Relaxed point defects in KCdP (P63/mmc)

Each is one defect in a periodic cell, named by the atoms that it adds and removes. Nearby atoms may have rearranged, and its site needn't be the most stable one. Unless it was free, the lattice is the bulk crystal's, which may come from another functional.

One P vacancy (Cd18K18P17, charge +3), loosely relaxed in r2SCAN:
53
Lattice="0 0 9.9419 13.1892 0 0 6.5946 11.4222 0" pbc="T T T"
Cd 2.735 0.967 2.48
Cd 10.453 0.956 2.478
Cd 6.594 1.217 2.485
P 4.461 2.605 2.529
P 8.731 2.608 2.462
Cd 4.47 5.105 2.48
Cd 8.733 5.104 2.479
Cd 13.195 5.695 2.482
P 10.894 6.349 2.481
P 6.6 6.357 2.471
P 15.496 6.352 2.472
Cd 6.598 8.83 2.476
Cd 11.023 8.889 2.481
Cd 15.353 8.891 2.482
P 8.767 10.068 2.489
P 13.185 10.141 2.482
P 17.615 10.061 2.504
K 6.6 3.812 5.042
K 2.285 3.859 5.04
K 10.911 3.853 5.037
K 4.409 7.613 5.042
K 8.785 7.613 5.04
K 6.597 11.326 5.046
K 13.189 7.7 5.14
K 11.066 11.379 5.142
K 15.313 11.371 5.14
P 8.793 5.082 7.45
P 13.193 5.082 7.447
Cd 10.985 6.349 7.45
P 2.199 1.278 7.469
P 6.599 1.279 7.453
P 11.001 1.278 7.457
Cd 8.796 2.549 7.453
Cd 13.195 2.549 7.455
Cd 4.402 2.553 7.453
P 4.405 5.085 7.451
Cd 6.599 6.354 7.456
Cd 15.4 6.35 7.453
P 6.598 8.888 7.461
P 10.988 8.888 7.453
P 15.397 8.888 7.455
Cd 8.789 10.157 7.458
Cd 13.191 10.158 7.451
Cd 17.595 10.156 7.456
K 13.19 7.699 9.766
K 11.072 11.374 9.766
K 15.308 11.374 9.767
K 6.596 3.809 9.865
K 2.287 3.857 9.87
K 10.913 3.858 9.862
K 4.404 7.613 9.864
K 8.79 7.613 9.864
K 6.595 11.33 9.87

One P vacancy (Cd18K18P17, charge -3), loosely relaxed in r2SCAN:
53
Lattice="0 0 9.9419 13.1892 0 0 6.5946 11.4222 0" pbc="T T T"
K 6.591 3.797 0.09
K 8.791 7.632 0.064
K 17.589 7.63 0.07
K 4.223 0.093 0.193
K 8.955 0.075 0.205
K 13.202 7.515 0.177
Cd 1.615 1.749 2.149
Cd 11.525 1.666 2.246
P 11.057 6.242 2.396
P 15.302 6.231 2.435
Cd 6.587 1.344 2.517
P 4.296 2.501 2.469
P 8.862 2.511 2.493
Cd 4.355 5.034 2.474
Cd 8.815 5.045 2.462
P 6.585 6.308 2.497
Cd 10.948 8.828 2.495
Cd 15.433 8.816 2.511
Cd 6.595 8.857 2.524
P 13.188 10.134 2.503
P 8.751 10.194 2.567
P 17.62 10.173 2.569
Cd 13.243 4.193 2.971
K 4.302 0.069 4.778
K 8.906 0.076 4.78
K 13.184 7.398 4.789
K 13.19 0.091 4.862
K 6.6 3.811 4.918
K 4.399 7.588 4.906
K 8.795 7.593 4.907
K 2.432 3.804 5.08
K 10.787 3.82 5.059
P 2.217 1.279 7.389
P 10.991 1.282 7.381
Cd 13.199 2.565 7.424
P 6.602 8.893 7.423
P 10.998 8.905 7.397
P 15.396 8.91 7.443
Cd 8.815 10.171 7.387
Cd 17.577 10.172 7.396
P 6.607 1.268 7.501
Cd 4.429 2.519 7.498
Cd 8.782 2.523 7.505
P 4.409 5.092 7.487
P 8.796 5.091 7.497
Cd 6.601 6.358 7.468
Cd 11.007 6.39 7.476
Cd 15.382 6.399 7.453
Cd 13.194 10.161 7.452
P 13.196 5.116 7.563
K 10.991 3.909 9.893
K 15.437 3.967 9.853
K 6.583 11.268 9.859

One P vacancy (Cd18K18P17, charge +1), relaxed in r2SCAN:
53
Lattice="0 0 9.9419 13.1892 0 0 6.5946 11.4222 0" pbc="T T T"
Cd 10.925 1.249 2.488
Cd 2.266 1.252 2.479
Cd 6.599 1.257 2.483
P 4.398 2.565 2.469
P 8.797 2.569 2.494
Cd 13.191 5.01 2.484
Cd 4.392 5.106 2.482
Cd 8.799 5.108 2.486
P 6.595 6.34 2.487
P 11.015 6.326 2.489
P 15.366 6.328 2.478
Cd 6.598 8.858 2.483
Cd 10.994 8.892 2.485
Cd 15.387 8.896 2.483
P 13.189 10.148 2.485
P 8.769 10.158 2.478
P 17.615 10.157 2.484
K 2.251 3.836 5.004
K 6.598 3.815 4.979
K 10.944 3.838 5.012
K 4.402 7.611 4.994
K 8.792 7.607 4.998
K 13.194 7.611 4.985
K 6.599 11.37 5.005
K 11.013 11.417 5.008
K 15.369 11.415 5.009
P 2.202 1.277 7.452
P 6.599 1.27 7.453
P 10.996 1.278 7.451
Cd 4.408 2.545 7.455
Cd 8.788 2.546 7.455
Cd 13.194 2.546 7.453
P 4.4 5.083 7.451
P 8.796 5.085 7.459
P 13.194 5.079 7.455
Cd 6.597 6.352 7.454
Cd 10.996 6.357 7.455
Cd 15.389 6.356 7.453
P 6.599 8.89 7.452
P 10.995 8.889 7.453
P 15.394 8.889 7.453
Cd 8.8 10.158 7.454
Cd 13.194 10.151 7.454
Cd 17.587 10.158 7.453
K 2.248 3.836 9.901
K 6.595 3.816 9.931
K 10.941 3.839 9.9
K 4.398 7.609 9.913
K 8.791 7.61 9.913
K 13.193 7.611 9.924
K 6.596 11.369 9.901
K 11.016 11.415 9.9
K 15.372 11.416 9.899

One P vacancy (Cd18K18P17, charge -1), relaxed in r2SCAN:
53
Lattice="0 0 9.9419 13.1892 0 0 6.5946 11.4222 0" pbc="T T T"
K 6.576 3.775 0.014
K 10.97 3.753 0.024
K 4.401 7.589 0.025
K 8.778 7.598 0.026
K 13.207 7.642 0.013
K 4.313 0.063 0.084
K 8.881 0.052 0.145
Cd 1.785 1.552 2.191
P 4.312 2.473 2.447
Cd 13.212 4.988 2.438
P 11.003 6.271 2.442
Cd 6.595 1.315 2.481
P 8.861 2.477 2.522
Cd 4.42 4.986 2.498
Cd 8.767 4.988 2.466
P 6.596 6.313 2.477
P 15.391 6.281 2.52
Cd 6.593 8.856 2.478
Cd 10.966 8.88 2.477
Cd 15.415 8.879 2.482
P 13.186 10.129 2.488
P 8.761 10.195 2.474
P 17.611 10.167 2.483
Cd 11.403 1.507 2.832
K 4.32 0.049 4.838
K 8.892 0.063 4.877
K 6.617 3.776 4.95
K 4.414 7.604 4.932
K 8.787 7.592 4.944
K 13.186 7.632 4.938
K 2.22 3.772 4.955
K 6.651 11.312 5.009
K 10.899 3.881 5.058
P 2.205 1.268 7.378
Cd 4.406 2.528 7.414
P 4.4 5.079 7.412
P 13.196 5.076 7.446
Cd 15.39 6.366 7.414
P 15.381 8.894 7.446
P 6.599 1.281 7.452
Cd 8.793 2.527 7.491
Cd 13.19 2.527 7.453
P 8.8 5.078 7.485
Cd 6.599 6.343 7.453
Cd 11 6.362 7.488
P 6.601 8.88 7.458
P 11.006 8.892 7.457
Cd 17.572 10.149 7.462
Cd 8.815 10.151 7.458
Cd 13.194 10.188 7.451
P 10.991 1.265 7.559
K 2.304 3.888 9.835
K 19.718 11.331 9.923

One P vacancy (Cd18K18P17, charge +2, atomic moments summing to 0.3 μB), relaxed in r2SCAN:
53
Lattice="0 0 9.9419 13.1892 0 0 6.5946 11.4222 0" pbc="T T T"
Cd 2.524 1.103 2.48
Cd 10.622 1.067 2.487
Cd 6.596 1.233 2.483
P 4.446 2.599 2.479
P 8.747 2.604 2.488
Cd 4.429 5.117 2.483
Cd 8.771 5.123 2.483
Cd 13.197 5.338 2.484
P 6.599 6.352 2.483
P 10.955 6.353 2.487
P 15.435 6.355 2.48
Cd 6.606 8.842 2.483
Cd 11.012 8.897 2.483
Cd 15.368 8.898 2.483
P 8.771 10.11 2.483
P 13.19 10.148 2.483
P 17.617 10.097 2.486
K 2.256 3.84 5.005
K 6.598 3.816 5.015
K 10.944 3.837 5.01
K 4.403 7.614 5.023
K 8.794 7.613 5.027
K 6.598 11.369 5.012
K 13.191 7.652 5.058
K 11.043 11.392 5.076
K 15.327 11.384 5.089
P 2.202 1.279 7.455
P 6.6 1.271 7.453
P 10.999 1.278 7.453
Cd 4.404 2.549 7.454
Cd 8.795 2.549 7.454
Cd 13.195 2.547 7.454
P 4.403 5.083 7.45
P 8.797 5.083 7.458
P 13.195 5.079 7.452
Cd 10.994 6.348 7.454
Cd 15.394 6.349 7.453
Cd 6.599 6.353 7.454
P 6.6 8.891 7.454
P 10.99 8.886 7.454
P 15.396 8.886 7.454
Cd 13.19 10.147 7.453
Cd 8.793 10.161 7.455
Cd 17.594 10.159 7.454
K 11.047 11.39 9.831
K 15.33 11.385 9.82
K 2.254 3.839 9.9
K 6.598 3.815 9.893
K 10.943 3.839 9.899
K 4.402 7.613 9.884
K 8.793 7.615 9.883
K 13.191 7.652 9.851
K 6.597 11.368 9.896

One interstitial P atom (Cd18K18P19, charge +1, atomic moments summing to 1 μB), relaxed in r2SCAN:
55
Lattice="0 0 9.9419 13.1892 0 0 6.5946 11.4222 0" pbc="T T T"
P 8.64 10.334 1.346
Cd 2.186 1.43 2.319
P 8.786 2.562 2.449
Cd 4.39 5.097 2.443
P 10.982 6.329 2.437
P 15.39 6.358 2.443
Cd 6.503 8.861 2.445
P 13.215 10.196 2.45
Cd 6.611 1.3 2.46
Cd 10.961 1.299 2.472
P 4.418 2.551 2.47
P 13.151 2.557 2.483
Cd 8.786 5.079 2.459
Cd 13.204 5.093 2.453
P 6.606 6.354 2.451
Cd 15.394 8.88 2.46
P 17.569 10.196 2.457
Cd 11.147 8.811 2.586
P 8.885 9.998 3.387
K 8.785 0.032 4.953
K 13.111 0.092 5.023
K 2.213 3.82 4.952
K 6.587 3.839 4.97
K 10.986 3.841 4.958
K 4.41 7.621 4.964
K 13.238 7.6 4.993
K 4.52 0.132 5.066
K 8.77 7.406 5.106
P 10.977 1.309 7.341
P 2.193 1.309 7.428
P 6.606 1.304 7.427
Cd 4.392 2.58 7.441
Cd 8.79 2.57 7.416
Cd 13.19 2.592 7.394
P 4.397 5.105 7.431
P 13.202 5.114 7.43
Cd 11.012 6.369 7.437
Cd 15.4 6.377 7.423
P 6.585 8.911 7.438
P 10.995 8.907 7.401
P 15.388 8.909 7.412
Cd 13.199 10.169 7.404
Cd 17.569 10.173 7.378
P 8.795 5.095 7.469
Cd 6.579 6.37 7.462
Cd 8.787 10.184 7.458
K 12.903 0.17 9.739
K 4.587 0.088 9.799
K 8.814 7.486 9.828
K 8.785 0.022 9.877
K 6.602 3.825 9.896
K 10.985 3.832 9.89
K 15.382 3.872 9.85
K 13.196 7.64 9.889
K 17.577 7.65 9.879

One interstitial P atom (Cd18K18P19, charge -3), relaxed in r2SCAN:
55
Lattice="0 0 9.9419 13.1892 0 0 6.5946 11.4222 0" pbc="T T T"
K 8.792 0.02 0.038
K 4.415 7.604 0.033
K 13.17 7.603 0.036
K 15.385 3.974 0.223
K 11.124 11.33 0.229
K 19.646 11.331 0.233
P 13.16 2.556 2.425
Cd 6.598 1.307 2.534
Cd 10.994 1.307 2.539
P 8.795 2.53 2.524
P 4.433 2.56 2.491
Cd 4.442 5.059 2.529
Cd 8.791 5.056 2.514
Cd 13.14 5.052 2.538
P 6.605 6.33 2.51
P 10.979 6.328 2.542
P 15.383 6.361 2.521
Cd 6.64 8.842 2.539
Cd 10.946 8.84 2.531
Cd 15.385 8.878 2.525
P 8.794 10.102 2.478
P 13.2 10.131 2.524
P 17.571 10.13 2.536
Cd 2.198 1.274 2.988
K 15.393 4.133 4.922
K 11.266 11.254 4.919
K 19.52 11.251 4.924
K 8.795 0 5.036
K 4.4 7.614 5.035
K 13.185 7.612 5.04
K 6.463 3.729 5.124
K 11.112 3.735 5.115
K 8.799 7.732 5.111
P 2.2 1.266 5.682
Cd 3.954 2.287 7.447
Cd 13.621 2.291 7.444
Cd 8.792 10.637 7.448
P 6.529 1.287 7.485
P 11.059 1.29 7.468
Cd 8.792 2.493 7.486
P 4.368 5.027 7.479
P 13.222 5.03 7.471
P 8.795 5.079 7.494
Cd 15.39 6.35 7.536
Cd 6.555 6.367 7.486
Cd 11.032 6.369 7.489
P 6.643 8.934 7.472
P 10.953 8.936 7.49
Cd 13.176 10.169 7.538
Cd 17.609 10.171 7.539
P 15.394 8.902 7.56
P 2.187 1.263 9.087
K 6.447 3.719 9.845
K 11.135 3.717 9.841
K 8.787 7.755 9.853

One interstitial P atom (Cd18K18P19, charge -2, atomic moments summing to 0.5 μB), relaxed in r2SCAN:
55
Lattice="0 0 9.9419 13.1892 0 0 6.5946 11.4222 0" pbc="T T T"
K 8.794 0.02 0.042
K 4.417 7.604 0.04
K 13.171 7.604 0.041
K 15.383 3.931 0.215
K 11.088 11.355 0.223
K 19.686 11.358 0.231
Cd 6.598 1.292 2.534
Cd 10.987 1.293 2.541
P 4.416 2.545 2.501
P 8.792 2.531 2.517
P 13.168 2.546 2.493
Cd 4.429 5.058 2.533
Cd 8.79 5.058 2.509
Cd 13.152 5.058 2.537
P 6.601 6.329 2.513
P 10.979 6.329 2.521
P 15.384 6.355 2.515
Cd 6.625 8.847 2.542
Cd 10.959 8.846 2.535
Cd 15.386 8.875 2.52
P 8.792 10.117 2.518
P 13.199 10.132 2.519
P 17.572 10.132 2.529
Cd 2.198 1.268 2.977
K 15.391 4.116 4.934
K 11.256 11.259 4.932
K 19.523 11.258 4.937
K 13.19 7.615 5.037
K 17.583 7.615 5.037
K 15.388 11.415 5.037
K 6.508 3.755 5.081
K 11.072 3.759 5.08
K 8.795 7.692 5.08
P 2.202 1.269 5.873
Cd 4.114 2.377 7.417
Cd 13.47 2.379 7.416
Cd 8.794 10.47 7.419
P 6.552 1.284 7.487
P 11.038 1.286 7.482
Cd 8.793 2.514 7.487
P 4.378 5.041 7.484
P 13.214 5.043 7.478
P 8.795 5.081 7.49
Cd 15.39 6.348 7.543
Cd 6.569 6.361 7.488
Cd 11.02 6.362 7.492
P 6.63 8.921 7.484
P 10.964 8.921 7.498
Cd 13.179 10.166 7.546
Cd 17.604 10.168 7.547
P 15.392 8.897 7.553
P 2.194 1.268 8.81
K 6.486 3.741 9.879
K 11.099 3.742 9.881
K 8.79 7.722 9.89

P in place of one K atom (Cd18K17P19, charge +4), relaxed in r2SCAN:
54
Lattice="0 0 9.9419 13.1892 0 0 6.5946 11.4222 0" pbc="T T T"
K 6.533 3.817 0.041
K 2.307 3.878 0.004
K 10.949 3.981 0.043
P 12.17 0.386 0.394
P 13.079 2 1.571
P 17.744 10.36 1.785
Cd 2.237 1.099 2.235
Cd 15.391 8.891 2.225
Cd 6.725 8.961 2.266
Cd 13.242 5.591 2.434
Cd 6.489 1.252 2.52
P 4.315 2.512 2.46
Cd 4.481 5.018 2.49
Cd 8.696 5.128 2.53
P 10.933 6.304 2.505
P 6.558 6.424 2.494
P 15.543 6.385 2.5
Cd 11.109 8.838 2.481
P 13.252 10.151 2.466
Cd 10.777 1.46 2.578
P 8.917 10.056 2.599
P 8.64 2.602 2.739
K 6.76 11.332 4.948
K 2.226 3.767 4.98
K 6.544 3.788 5.01
K 10.979 3.991 5.024
K 4.465 7.566 4.979
K 8.829 7.651 4.984
K 13.267 7.696 5.047
K 10.95 11.388 4.987
K 15.249 11.376 5.015
P 2.257 1.245 7.328
P 6.657 8.797 7.275
P 6.622 1.224 7.438
Cd 4.412 2.522 7.449
P 13.234 5.028 7.435
P 4.449 5.053 7.435
Cd 6.656 6.257 7.415
Cd 15.435 6.305 7.422
P 10.989 8.897 7.448
P 15.422 8.879 7.4
Cd 13.189 10.106 7.448
P 8.915 5.086 7.496
Cd 11.088 6.377 7.473
Cd 8.746 10.146 7.549
Cd 8.633 2.629 7.597
Cd 17.671 9.948 7.64
Cd 13.339 2.501 7.781
P 11.299 1.025 8.482
K 13.219 7.67 9.765
K 8.559 0.026 9.929
K 4.491 7.446 9.869
K 8.839 7.627 9.893
K 10.991 11.369 9.868

P in place of one K atom (Cd18K17P19, charge -4), relaxed in r2SCAN:
54
Lattice="0 0 9.9419 13.1892 0 0 6.5946 11.4222 0" pbc="T T T"
K 13.184 7.624 0.07
Cd 1.928 1.12 2.103
P 8.837 2.482 2.337
Cd 11.17 1.199 2.405
Cd 6.571 1.299 2.367
P 4.32 2.481 2.365
Cd 4.414 5.012 2.37
Cd 8.79 5.039 2.405
P 6.589 6.349 2.365
P 15.395 6.334 2.446
Cd 13.167 5.081 2.504
P 10.977 6.333 2.463
Cd 10.969 8.859 2.504
Cd 15.373 8.866 2.521
Cd 6.634 8.981 2.466
P 13.185 10.145 2.479
P 17.54 10.096 2.71
P 13.155 2.646 2.924
P 8.852 10.063 2.919
K 0.031 0.005 4.942
K 8.764 0.021 4.924
K 6.592 3.796 4.913
K 15.343 3.865 4.9
K 11.012 11.376 4.883
K 4.389 7.559 4.95
K 13.151 7.605 5.04
K 11.1 3.809 5.133
K 8.843 7.699 5.14
P 2.306 1.335 6.596
P 10.929 1.267 7.136
P 6.553 8.824 7.191
Cd 4.338 2.522 7.32
P 6.584 1.279 7.416
Cd 8.792 2.53 7.421
Cd 6.579 6.336 7.428
Cd 17.615 10.176 7.406
P 4.376 5.08 7.492
P 8.806 5.087 7.507
Cd 15.315 6.323 7.542
P 15.354 8.887 7.497
Cd 13.108 10.137 7.531
P 13.171 4.977 7.622
Cd 11.049 6.397 7.631
P 10.864 8.95 7.648
Cd 13.338 2.056 7.872
Cd 8.431 10.532 7.91
K 6.577 3.781 9.838
K 4.254 0.042 9.932
P 0.703 0.45 9.882
K 11.13 3.612 9.923
K 2.154 3.685 9.933
K 17.652 7.745 9.923
K 8.684 7.805 9.93
K 15.535 11.408 9.913

P in place of one K atom (Cd18K17P19, charge +1, atomic moments summing to 0.5 μB), relaxed in r2SCAN:
54
Lattice="0 0 9.9419 13.1892 0 0 6.5946 11.4222 0" pbc="T T T"
P 12.045 0.108 0.039
K 2.234 3.791 0.045
K 6.571 3.845 0.024
K 11.051 3.938 0.064
P 17.648 10.29 1.678
Cd 6.679 8.982 2.237
Cd 11.078 1.464 2.34
Cd 15.383 8.914 2.253
Cd 2.141 1.258 2.419
Cd 6.57 1.307 2.47
P 4.375 2.547 2.46
Cd 4.446 5.071 2.485
Cd 8.794 5.115 2.492
Cd 13.25 5.156 2.55
P 6.599 6.423 2.457
P 11.018 6.361 2.47
P 15.469 6.409 2.49
Cd 11.024 8.885 2.483
P 13.215 10.183 2.479
P 8.796 2.555 2.557
P 8.85 10.171 2.569
P 13.247 2.638 2.798
K 8.822 7.652 4.926
K 2.236 3.776 5.014
K 6.645 3.77 4.973
K 11.02 3.871 4.978
K 4.427 7.549 4.959
K 13.243 7.653 4.954
K 6.709 11.411 4.966
K 10.971 11.414 4.968
K 15.34 11.42 4.964
P 6.654 8.787 7.197
P 2.26 1.247 7.339
P 6.624 1.229 7.446
Cd 4.433 2.532 7.444
P 8.88 5.015 7.423
Cd 6.658 6.266 7.384
Cd 15.392 6.299 7.445
P 15.399 8.857 7.375
P 13.199 4.995 7.51
P 4.431 5.055 7.455
Cd 11.048 6.348 7.451
P 10.978 8.87 7.47
Cd 13.175 10.105 7.465
Cd 8.745 10.161 7.517
Cd 17.672 9.967 7.584
Cd 13.279 2.436 7.679
Cd 8.776 2.516 7.666
P 11.051 1.109 8.22
K 8.536 0.009 9.939
K 4.459 7.464 9.859
K 8.832 7.626 9.886
K 13.172 7.574 9.91
K 10.919 11.42 9.936

P in place of one K atom (Cd18K17P19, charge -3, atomic moments summing to 0.5 μB), relaxed in r2SCAN:
54
Lattice="0 0 9.9419 13.1892 0 0 6.5946 11.4222 0" pbc="T T T"
K 4.352 0.021 0.006
K 11.083 3.634 0.007
K 2.191 3.765 0.006
K 8.688 7.76 0.007
K 13.172 7.61 0.061
Cd 1.986 1.146 2.094
Cd 6.554 1.286 2.431
P 8.793 2.499 2.409
Cd 4.399 5.018 2.431
Cd 8.776 5.05 2.445
P 6.571 6.34 2.408
Cd 11.059 1.229 2.498
P 4.325 2.49 2.462
Cd 13.155 5.058 2.503
P 10.968 6.325 2.486
P 15.374 6.328 2.47
Cd 6.6 8.932 2.498
Cd 10.953 8.853 2.502
Cd 15.362 8.863 2.513
P 13.168 10.136 2.491
P 17.539 10.114 2.628
P 13.138 2.592 2.827
P 8.81 10.071 2.82
K 0.03 0.001 4.931
K 6.588 3.794 4.942
K 15.337 3.823 4.885
K 10.969 11.376 4.877
K 13.137 7.592 5.026
K 17.561 7.581 4.968
K 15.349 11.409 4.965
K 11.066 3.798 5.092
K 8.81 7.681 5.094
P 2.281 1.32 6.68
P 10.935 1.273 7.175
P 6.559 8.829 7.236
Cd 4.353 2.524 7.335
Cd 8.784 2.525 7.438
Cd 6.574 6.335 7.44
Cd 17.63 10.186 7.437
P 6.579 1.266 7.459
P 4.373 5.074 7.496
P 8.789 5.075 7.518
Cd 15.322 6.324 7.516
P 15.365 8.884 7.485
Cd 13.123 10.127 7.509
P 13.166 4.984 7.602
Cd 11.012 6.367 7.606
P 10.883 8.925 7.604
Cd 13.287 2.241 7.758
Cd 8.571 10.39 7.784
P 1.125 0.664 9.619
K 6.565 3.783 9.884
K 17.627 7.707 9.93
K 15.488 11.408 9.932

P in place of one Cd atom (Cd17K18P19, charge +3), relaxed in r2SCAN:
54
Lattice="0 0 9.9419 13.1892 0 0 6.5946 11.4222 0" pbc="T T T"
K 2.208 3.813 0.105
K 6.596 3.835 0.089
K 10.979 3.814 0.107
K 4.417 7.608 0.085
K 8.778 7.606 0.086
K 13.186 7.659 0.093
K 6.595 11.42 0.099
K 11.031 11.398 0.093
K 15.346 11.397 0.092
Cd 2.197 1.262 2.483
Cd 6.592 1.271 2.488
Cd 10.988 1.262 2.482
P 4.391 2.531 2.485
P 8.792 2.531 2.493
P 13.187 2.532 2.481
Cd 4.398 5.074 2.483
Cd 8.789 5.074 2.494
Cd 13.187 5.068 2.486
P 6.593 6.344 2.491
P 10.993 6.339 2.501
P 15.381 6.338 2.479
Cd 6.593 8.878 2.482
Cd 10.984 8.874 2.485
Cd 15.391 8.872 2.484
P 13.187 10.149 2.483
P 8.792 10.151 2.472
P 17.581 10.151 2.477
K 2.21 3.813 4.861
K 6.594 3.836 4.886
K 10.983 3.811 4.868
K 4.417 7.607 4.884
K 8.776 7.615 4.886
K 13.191 7.658 4.875
K 6.594 11.418 4.868
K 11.028 11.398 4.876
K 15.346 11.395 4.876
P 1.878 1.47 7.449
P 6.596 8.887 7.449
P 6.591 1.235 7.458
P 11.327 1.475 7.457
P 13.196 2.548 7.455
Cd 4.444 2.609 7.456
Cd 8.739 2.606 7.457
P 13.193 4.706 7.455
P 4.419 5.085 7.465
P 8.778 5.081 7.463
Cd 10.905 6.35 7.452
Cd 15.479 6.35 7.456
Cd 6.599 6.363 7.458
P 11.007 8.893 7.453
P 15.365 8.893 7.455
Cd 8.753 10.1 7.458
Cd 13.185 10.145 7.454
Cd 17.623 10.091 7.456

K in place of one P atom (Cd18K19P17, charge +2), relaxed in r2SCAN:
54
Lattice="0 0 9.9419 13.1892 0 0 6.5946 11.4222 0" pbc="T T T"
K 13.198 7.591 0.011
K 13.066 2.24 0.821
P 6.603 6.365 2.437
Cd 6.602 1.264 2.493
P 4.468 2.631 2.47
P 8.734 2.651 2.526
P 11.03 6.379 2.511
P 15.388 6.39 2.499
Cd 11.008 8.92 2.503
Cd 15.379 8.924 2.504
P 17.634 10.124 2.506
P 8.781 10.165 2.5
P 13.195 10.177 2.516
Cd 10.568 1.083 2.624
Cd 2.501 1.187 2.576
Cd 13.217 5.091 2.574
Cd 4.4 5.17 2.566
Cd 8.814 5.196 2.584
Cd 6.63 8.846 2.614
K 13.198 0.019 5.013
K 2.244 3.828 5.016
K 6.596 3.806 5.003
K 10.973 3.824 5.023
K 8.832 7.63 5.018
K 13.197 7.636 4.999
K 17.556 7.63 5.011
K 11.077 11.396 5.074
K 15.265 11.381 5.123
P 6.599 8.883 7.277
P 4.402 5.087 7.389
P 8.791 5.09 7.379
Cd 6.594 6.352 7.391
Cd 11.006 6.362 7.42
Cd 15.38 6.36 7.433
P 10.994 8.887 7.443
Cd 8.814 10.164 7.407
Cd 17.576 10.169 7.427
P 6.597 1.266 7.506
Cd 4.405 2.541 7.469
Cd 8.792 2.54 7.474
Cd 13.199 2.553 7.46
P 15.392 8.889 7.459
Cd 13.186 10.135 7.502
P 13.191 5.072 7.565
P 2.187 1.278 7.666
P 11.017 1.285 7.725
K 6.63 10.814 9.809
K 6.593 3.852 9.934
K 2.517 4.03 9.89
K 10.636 4.078 9.871
K 8.81 7.609 9.899
K 17.576 7.6 9.904
K 11.031 11.406 9.893
K 15.336 11.391 9.875

K in place of one P atom (Cd18K19P17, charge +4), relaxed in r2SCAN:
54
Lattice="0 0 9.9419 13.1892 0 0 6.5946 11.4222 0" pbc="T T T"
K 13.199 2.487 1.531
P 8.72 2.625 2.447
P 6.6 6.367 2.429
Cd 2.84 0.913 2.534
Cd 10.354 0.913 2.53
Cd 6.591 1.217 2.485
P 4.469 2.632 2.469
Cd 13.19 5.781 2.529
P 10.881 6.348 2.47
P 15.498 6.348 2.47
Cd 11.024 8.892 2.49
Cd 15.347 8.891 2.487
P 8.755 10.062 2.481
P 13.186 10.144 2.509
P 17.617 10.061 2.47
Cd 4.48 5.125 2.557
Cd 8.717 5.117 2.555
Cd 6.593 8.828 2.561
K 6.595 3.783 5.046
K 8.806 7.623 5.041
K 17.571 7.626 5.042
K 2.284 3.856 5.097
K 10.91 3.853 5.099
K 6.596 11.338 5.113
K 13.187 7.717 5.171
K 11.087 11.363 5.178
K 15.287 11.362 5.172
Cd 8.784 2.539 7.449
P 4.41 5.086 7.372
P 8.783 5.085 7.372
Cd 6.596 6.352 7.395
Cd 10.985 6.361 7.44
Cd 15.397 6.362 7.44
P 6.596 8.877 7.358
Cd 8.804 10.149 7.444
Cd 17.578 10.15 7.443
P 6.597 1.272 7.473
Cd 4.411 2.541 7.451
P 10.993 8.887 7.455
P 15.391 8.888 7.457
Cd 13.191 10.156 7.481
P 2.193 1.278 7.607
P 11.003 1.278 7.604
Cd 13.193 2.548 7.564
P 13.192 5.076 7.555
K 2.523 4.001 9.786
K 10.672 3.997 9.782
K 13.189 7.694 9.767
K 6.594 11.032 9.767
K 11.069 11.37 9.77
K 15.309 11.371 9.771
K 6.597 3.837 9.853
K 4.422 7.603 9.853
K 8.769 7.603 9.854

K in place of one P atom (Cd18K19P17, charge +3, atomic moments summing to 0.4 μB), relaxed in r2SCAN:
54
Lattice="0 0 9.9419 13.1892 0 0 6.5946 11.4222 0" pbc="T T T"
K 13.097 2.326 1.032
P 6.601 6.36 2.417
Cd 6.597 1.238 2.49
P 4.478 2.634 2.502
P 8.723 2.641 2.507
P 10.948 6.374 2.484
P 15.452 6.382 2.478
Cd 11.021 8.912 2.498
Cd 15.366 8.914 2.495
P 8.769 10.105 2.483
P 17.634 10.085 2.479
P 13.193 10.161 2.511
Cd 2.671 1.047 2.558
Cd 10.44 0.98 2.574
Cd 4.44 5.147 2.573
Cd 8.764 5.156 2.584
Cd 13.204 5.432 2.553
Cd 6.617 8.826 2.607
K 2.24 3.835 5.048
K 6.594 3.786 5.041
K 8.826 7.625 5.029
K 17.558 7.628 5.031
K 10.963 3.829 5.054
K 13.194 7.687 5.08
K 6.6 11.412 5.056
K 11.092 11.393 5.133
K 15.273 11.378 5.162
P 6.599 8.882 7.283
P 4.405 5.087 7.385
P 8.79 5.088 7.358
Cd 6.597 6.353 7.383
Cd 10.998 6.363 7.42
Cd 15.388 6.361 7.435
P 10.996 8.89 7.435
P 15.391 8.891 7.448
Cd 8.811 10.16 7.416
Cd 17.579 10.165 7.436
P 6.597 1.273 7.501
Cd 4.401 2.541 7.468
Cd 8.795 2.54 7.472
Cd 13.197 2.553 7.525
Cd 13.189 10.149 7.49
P 13.192 5.076 7.57
P 2.188 1.279 7.685
P 11.014 1.284 7.735
K 10.63 4.069 9.831
K 6.622 10.881 9.785
K 11.056 11.38 9.839
K 15.312 11.374 9.826
K 6.593 3.839 9.89
K 2.534 4.027 9.855
K 4.405 7.602 9.871
K 8.794 7.606 9.866
K 13.191 7.657 9.859
